Relaxed surfaces of HgAu2Cs2 (I4/mmm)

Miller indices refer to the conventional cell with roughly a = 5.0 Å, c = 17.3 Å. A slab's termination, or an adsorbate's site, needn't be the most stable one. Unless it was free, the lattice is the bulk crystal's, which may come from another functional.

A (001) slab (8 Au, 8 Cs and 4 Hg atoms), relaxed in r2SCAN with the first 10 atoms held:
20
Lattice="7.0967 0 0 0 7.0967 0 0 0 35.0878" pbc="T T F"
Au 3.548 0 14.64
Au 0 3.548 14.64
Cs 0 0 14.742
Cs 3.548 3.548 14.742
Hg 3.548 0 17.544
Hg 0 3.548 17.544
Cs 0 0 20.345
Cs 3.548 3.548 20.345
Au 3.548 0 20.448
Au 0 3.548 20.448
Hg 0 0 8.253
Cs 3.548 0 10.939
Cs 0 3.548 10.939
Au 0 0 11.194
Au 3.548 3.548 11.164
Au 0 0 23.923
Au 3.548 3.548 23.894
Cs 3.548 0 24.149
Cs 0 3.548 24.149
Hg 3.548 3.548 26.835

A (001) slab (4 Au, 4 Cs and 2 Hg atoms), relaxed in r2SCAN with the first 3 atoms held:
10
Lattice="5.0181 0 0 0 5.0181 0 0 0 32.2863" pbc="T T F"
Au 2.509 2.509 14.64
Cs 0 0 14.742
Hg 2.509 2.509 17.544
Hg 0 0 8.233
Cs 2.509 2.509 10.912
Au 0 0 11.183
Cs 0 0 20.449
Au 2.509 2.509 20.46
Au 0 0 24.018
Cs 2.509 2.509 24.144
